Relaxed structures: P63/mmc Os(0001) on Pnma Co2Si(001)

8 cells of Os(0001) on 3 of Co2Si(001), with [1-100] along [100]; the film is strained by +1.5% and +0.6% in the plane and −0.3% along its normal. The learned potential PET-MAD placed the film on the substrate, for up to three pairs of terminations. DFT then relaxed up to 6 Å on each side of the interface, with the rest of the substrate held and the rest of the film rigid, and the same atoms of each slab alone.

The interface (Co48Os48Si24), relaxed in r2SCAN+rVV10:
120
Lattice="0 4.7977 0 -10.9778 0 0 0 0 38.4" pbc="T T F"
Co -10.064 1.403 6.6
Co -6.404 1.403 6.6
Co -2.745 1.403 6.6
Si -10.066 3.732 6.752
Si -6.407 3.732 6.752
Si -2.747 3.732 6.752
Co -8.235 0.183 7.516
Co -4.576 0.183 7.516
Co -0.917 0.183 7.516
Co -8.236 2.614 7.87
Co -4.577 2.614 7.87
Co -0.918 2.614 7.87
Si -10.064 1.503 8.784
Si -6.405 1.503 8.784
Si -2.746 1.503 8.784
Co -10.064 3.973 9.046
Co -6.405 3.973 9.046
Co -2.745 3.973 9.046
Co -8.235 0.811 9.887
Co -4.576 0.811 9.887
Co -0.917 0.811 9.887
Si -8.233 3.324 10.169
Si -4.574 3.324 10.169
Si -0.915 3.324 10.169
Co -10.063 2.221 10.986
Co -6.404 2.221 10.986
Co -2.744 2.221 10.986
Co -10.063 4.617 11.418
Co -6.404 4.617 11.418
Co -2.745 4.617 11.418
Si -8.233 0.953 12.184
Si -4.574 0.953 12.184
Si -0.915 0.953 12.184
Co -8.233 3.225 12.47
Co -4.574 3.225 12.47
Co -0.915 3.225 12.47
Co -10.063 1.573 13.376
Co -6.404 1.573 13.376
Co -2.744 1.573 13.376
Si -10.063 3.844 13.661
Si -6.404 3.844 13.661
Si -2.744 3.844 13.661
Co -8.233 0.2 14.443
Co -4.575 0.2 14.443
Co -0.915 0.203 14.451
Co -8.24 2.589 14.867
Co -4.567 2.589 14.867
Co -0.915 2.592 14.868
Si -10.069 1.481 15.706
Si -6.403 1.462 15.686
Si -2.738 1.481 15.706
Co -6.403 3.984 15.946
Co -10.06 4.002 15.963
Co -2.747 4.002 15.963
Co -8.24 0.824 16.855
Co -4.566 0.824 16.856
Co -0.915 0.836 16.887
Si -0.914 3.313 17.029
Si -8.239 3.296 17.055
Si -4.567 3.297 17.055
Co -6.403 2.184 17.948
Co -10.049 2.197 18.04
Co -2.757 2.198 18.041
Co -6.403 4.608 18.324
Co -10.048 4.613 18.405
Co -2.759 4.614 18.407
Si -8.206 1.001 19.149
Si -4.602 1.001 19.149
Si -0.914 1.059 19.17
Co -0.913 3.31 19.223
Co -8.187 3.359 19.277
Co -4.62 3.358 19.278
Os -6.408 4.535 21.07
Os -10.524 2.197 21.172
Os -2.294 2.199 21.169
Os -9.179 4.569 21.208
Os -3.637 4.57 21.209
Os -7.773 2.112 21.276
Os -5.045 2.112 21.276
Os -0.92 4.549 21.253
Os -6.409 1.319 23.33
Os -9.161 1.359 23.326
Os -3.656 1.359 23.326
Os -0.92 1.39 23.305
Os -10.518 3.763 23.311
Os -7.77 3.771 23.309
Os -5.047 3.771 23.309
Os -2.299 3.763 23.311
Os -10.527 2.158 25.445
Os -7.78 2.159 25.444
Os -5.037 2.159 25.444
Os -2.29 2.158 25.445
Os -6.409 4.546 25.442
Os -9.154 4.553 25.438
Os -3.663 4.553 25.438
Os -0.92 4.565 25.432
Os -9.153 1.369 27.613
Os -6.409 1.369 27.613
Os -3.664 1.369 27.613
Os -0.92 1.369 27.613
Os -10.525 3.768 27.613
Os -7.781 3.768 27.613
Os -5.037 3.768 27.613
Os -2.292 3.768 27.613
Os -10.523 2.17 29.784
Os -7.779 2.17 29.784
Os -5.034 2.17 29.784
Os -2.29 2.17 29.784
Os -9.151 4.569 29.784
Os -6.406 4.569 29.784
Os -3.662 4.569 29.784
Os -0.917 4.569 29.784
Os -9.15 1.363 31.858
Os -6.406 1.363 31.858
Os -3.661 1.363 31.858
Os -0.917 1.363 31.858
Os -10.522 3.762 31.858
Os -7.778 3.762 31.858
Os -5.034 3.762 31.858
Os -2.289 3.762 31.858

The strained slab of P63/mmc Os(0001) alone (Os48), relaxed in r2SCAN+rVV10:
48
Lattice="0 4.7977 0 -10.9778 0 0 0 0 24" pbc="T T F"
Os -10.525 2.164 6.701
Os -7.78 2.164 6.701
Os -5.036 2.164 6.701
Os -2.291 2.164 6.701
Os -9.152 4.564 6.701
Os -6.408 4.564 6.701
Os -3.663 4.564 6.701
Os -0.919 4.564 6.701
Os -9.152 1.363 8.755
Os -6.408 1.363 8.755
Os -3.664 1.363 8.755
Os -0.919 1.363 8.755
Os -10.525 3.761 8.755
Os -7.78 3.761 8.755
Os -5.036 3.761 8.755
Os -2.291 3.761 8.755
Os -10.525 2.161 10.896
Os -7.78 2.161 10.896
Os -5.036 2.161 10.896
Os -2.292 2.161 10.896
Os -9.153 4.559 10.896
Os -6.408 4.559 10.896
Os -3.664 4.559 10.896
Os -0.919 4.559 10.896
Os -9.153 1.375 13.073
Os -6.408 1.375 13.073
Os -3.664 1.375 13.073
Os -0.919 1.375 13.073
Os -10.525 3.774 13.073
Os -7.78 3.774 13.073
Os -5.036 3.774 13.073
Os -2.291 3.774 13.073
Os -10.522 2.175 15.243
Os -7.778 2.175 15.243
Os -5.033 2.175 15.243
Os -2.289 2.175 15.243
Os -9.15 4.574 15.243
Os -6.406 4.574 15.243
Os -3.661 4.574 15.243
Os -0.917 4.574 15.243
Os -9.15 1.369 17.317
Os -6.405 1.369 17.317
Os -3.661 1.369 17.317
Os -0.916 1.369 17.317
Os -10.522 3.768 17.317
Os -7.777 3.768 17.317
Os -5.033 3.768 17.317
Os -2.288 3.768 17.317
